Relaxed structures from a DFT study of these cases:
- interstitial He in Ni (Fm-3m); ferromagnetic
- a neutral Ni vacancy in Ni (Fm-3m); ferromagnetic
- He trapped at a vacancy in Ni (Fm-3m); ferromagnetic
- He migration by the interstitial mechanism in Ni (Fm-3m); ferromagnetic

They can include metastable forms, forms that only their symmetry keeps from distorting, and reference structures, such as a clean host or a free molecule. Many lattices were held, and may come from another functional. Learned potentials proposed many of the starting structures, and made any amorphous part.

A supercell (1 He and 108 Ni atoms, net moment 69.3 μB), relaxed in RPBE:
109
Lattice="0 -10.6597 0 -10.6597 0 0 0 0 -10.6597" pbc="T T T"
Ni -6.961 -9.028 -9.027
Ni -9.027 -6.963 -9.027
Ni -3.555 -8.883 -8.883
Ni -0.009 -8.889 -8.889
Ni -5.323 -7.101 -8.889
Ni -1.776 -7.106 -8.883
Ni -7.101 -5.322 -8.889
Ni -3.548 -5.326 -8.886
Ni -0.044 -5.286 -8.89
Ni -8.883 -3.555 -8.883
Ni -5.326 -3.548 -8.886
Ni -1.785 -3.545 -8.886
Ni -7.106 -1.776 -8.883
Ni -3.545 -1.785 -8.886
Ni -0.004 -1.783 -8.886
Ni -8.888 -0.009 -8.889
Ni -5.286 -0.044 -8.89
Ni -1.782 -0.004 -8.886
He -7.995 -7.997 -7.993
Ni -5.322 -8.889 -7.101
Ni -1.775 -8.883 -7.107
Ni -3.555 -7.106 -7.107
Ni -0.009 -7.101 -7.102
Ni -8.889 -5.321 -7.101
Ni -5.286 -5.286 -7.1
Ni -1.783 -5.326 -7.104
Ni -7.106 -3.555 -7.106
Ni -3.545 -3.545 -7.104
Ni -0.004 -3.548 -7.104
Ni -8.883 -1.776 -7.107
Ni -5.326 -1.783 -7.104
Ni -1.785 -1.785 -7.104
Ni -7.1 -0.01 -7.101
Ni -3.547 -0.004 -7.104
Ni -0.043 -0.044 -7.1
Ni -9.027 -9.028 -6.963
Ni -6.963 -6.961 -6.963
Ni -7.101 -8.889 -5.321
Ni -3.547 -8.886 -5.326
Ni -0.044 -8.89 -5.287
Ni -8.888 -7.101 -5.321
Ni -5.286 -7.1 -5.286
Ni -1.782 -7.104 -5.326
Ni -7.1 -5.286 -5.286
Ni -3.542 -5.321 -5.321
Ni -0.001 -5.33 -5.329
Ni -1.777 -3.553 -5.327
Ni -8.886 -3.548 -5.326
Ni -5.321 -3.542 -5.321
Ni -7.104 -1.783 -5.326
Ni -3.553 -1.777 -5.327
Ni -0.009 -1.788 -5.321
Ni -8.89 -0.044 -5.287
Ni -5.329 -0.001 -5.329
Ni -1.788 -0.009 -5.321
Ni -8.883 -8.883 -3.555
Ni -7.106 -7.106 -3.555
Ni -1.777 -5.327 -3.553
Ni -3.55 -3.55 -3.55
Ni -0.004 -3.553 -3.553
Ni -5.327 -1.777 -3.553
Ni -1.78 -1.78 -3.55
Ni -3.553 -0.004 -3.553
Ni -5.326 -8.886 -3.547
Ni -1.785 -8.886 -3.545
Ni -3.545 -7.104 -3.545
Ni -0.004 -7.104 -3.548
Ni -8.886 -5.326 -3.547
Ni -5.321 -5.321 -3.542
Ni -7.104 -3.545 -3.545
Ni -8.886 -1.785 -3.545
Ni -7.103 -0.004 -3.548
Ni -0.009 -0.009 -3.542
Ni -7.106 -8.883 -1.775
Ni -3.545 -8.886 -1.785
Ni -0.004 -8.886 -1.783
Ni -8.883 -7.106 -1.775
Ni -5.326 -7.104 -1.782
Ni -1.785 -7.104 -1.785
Ni -7.103 -5.326 -1.782
Ni -3.553 -5.327 -1.777
Ni -0.009 -5.321 -1.788
Ni -5.327 -3.553 -1.777
Ni -1.78 -3.55 -1.78
Ni -8.886 -3.545 -1.785
Ni -7.104 -1.785 -1.785
Ni -3.55 -1.78 -1.78
Ni -0.003 -1.777 -1.777
Ni -8.886 -0.004 -1.783
Ni -5.321 -0.009 -1.788
Ni -1.777 -0.004 -1.777
Ni -8.889 -8.889 -0.009
Ni -5.286 -8.89 -0.044
Ni -1.783 -8.886 -0.004
Ni -7.101 -7.101 -0.008
Ni -3.548 -7.104 -0.004
Ni -0.044 -7.1 -0.044
Ni -8.89 -5.286 -0.044
Ni -5.329 -5.33 -0.001
Ni -1.788 -5.321 -0.009
Ni -3.553 -3.553 -0.004
Ni -7.104 -3.548 -0.004
Ni -0.009 -3.542 -0.009
Ni -8.886 -1.783 -0.004
Ni -5.321 -1.788 -0.009
Ni -1.777 -1.777 -0.004
Ni -7.1 -0.044 -0.044
Ni -3.542 -0.009 -0.009
Ni -0.001 -0.001 -0.001

A supercell (1 He and 107 Ni atoms, net moment 69 μB), relaxed in RPBE:
108
Lattice="0 -10.6597 0 -10.6597 0 0 0 0 -10.6597" pbc="T T T"
Ni -7.106 -8.884 -8.883
Ni -3.554 -8.884 -8.883
Ni 0 -8.866 -8.865
Ni -8.883 -7.107 -8.883
Ni -5.33 -7.108 -8.88
Ni -1.777 -7.107 -8.884
Ni -7.107 -5.331 -8.88
Ni -3.552 -5.331 -8.881
Ni 0 -5.331 -8.886
Ni -8.883 -3.555 -8.883
Ni -5.33 -3.554 -8.881
Ni -1.776 -3.554 -8.884
Ni -7.106 -1.778 -8.883
Ni -3.553 -1.777 -8.884
Ni 0 -1.795 -8.866
Ni -8.866 -0.001 -8.866
Ni -5.33 -0.001 -8.886
Ni -1.794 -0.001 -8.866
Ni -8.883 -8.884 -7.106
Ni -5.33 -8.881 -7.107
Ni -1.777 -8.884 -7.106
Ni -7.107 -7.108 -7.107
Ni -3.552 -7.108 -7.107
Ni 0 -7.099 -7.098
Ni -8.88 -5.331 -7.107
Ni -5.33 -5.331 -7.106
Ni -1.779 -5.331 -7.107
Ni -7.107 -3.554 -7.107
Ni -3.552 -3.553 -7.107
Ni 0 -3.563 -7.098
Ni -8.883 -1.778 -7.106
Ni -5.33 -1.781 -7.107
Ni -1.776 -1.777 -7.106
Ni -7.098 -0.001 -7.098
Ni -3.562 -0.001 -7.098
Ni 0 -0.001 -7.127
Ni -7.107 -8.881 -5.33
Ni -3.553 -8.881 -5.33
Ni 0 -8.887 -5.33
Ni -8.88 -7.108 -5.33
Ni -5.33 -7.107 -5.33
Ni -1.779 -7.108 -5.33
Ni -7.106 -5.331 -5.33
Ni -3.553 -5.331 -5.33
Ni 0 -5.331 -5.33
Ni -8.88 -3.554 -5.33
Ni -5.33 -3.555 -5.33
Ni -1.779 -3.554 -5.33
Ni -7.107 -1.781 -5.33
Ni -3.553 -1.78 -5.33
Ni 0 -1.775 -5.33
Ni -8.886 -0.001 -5.33
Ni -5.33 -0.001 -5.33
Ni -1.774 -0.001 -5.33
Ni -8.883 -8.884 -3.554
Ni -5.33 -8.881 -3.553
Ni -1.776 -8.885 -3.553
Ni -7.107 -7.108 -3.553
Ni -3.552 -7.108 -3.553
Ni 0 -7.099 -3.562
Ni -8.88 -5.331 -3.553
Ni -5.33 -5.331 -3.554
Ni -1.779 -5.331 -3.553
Ni -7.107 -3.553 -3.553
Ni -3.552 -3.554 -3.553
Ni 0 -3.563 -3.562
Ni -8.883 -1.778 -3.554
Ni -5.33 -1.781 -3.553
Ni -1.776 -1.777 -3.553
Ni -7.098 -0.001 -3.562
Ni -3.562 -0.001 -3.562
Ni 0 -0.001 -3.533
Ni -7.106 -8.884 -1.777
Ni -3.554 -8.884 -1.777
Ni 0 -8.867 -1.794
Ni -8.883 -7.107 -1.777
Ni -5.33 -7.108 -1.78
Ni -1.776 -7.107 -1.776
Ni -7.107 -5.331 -1.78
Ni -3.553 -5.331 -1.779
Ni 0 -5.331 -1.774
Ni -8.883 -3.554 -1.776
Ni -5.33 -3.554 -1.779
Ni -1.776 -3.554 -1.776
Ni -7.106 -1.778 -1.777
Ni -3.554 -1.777 -1.776
Ni 0 -1.795 -1.794
Ni -8.865 -0.001 -1.794
Ni -5.33 -0.001 -1.774
Ni -1.794 -0.001 -1.794
Ni -8.866 -8.867 0
Ni -5.33 -8.887 0
Ni -1.794 -8.867 0
Ni -7.098 -7.099 0
Ni -3.562 -7.099 0
Ni 0 -7.129 0
Ni -8.886 -5.331 0
Ni -5.33 -5.331 0
Ni -1.774 -5.331 0
Ni -7.098 -3.563 0
Ni -3.562 -3.563 0
Ni 0 -3.534 0
Ni -8.866 -1.795 0
Ni -5.33 -1.775 0
Ni -1.794 -1.795 -0.001
He -10.658 0.001 0.001
Ni -7.127 -0.001 0
Ni -3.533 -0.001 0
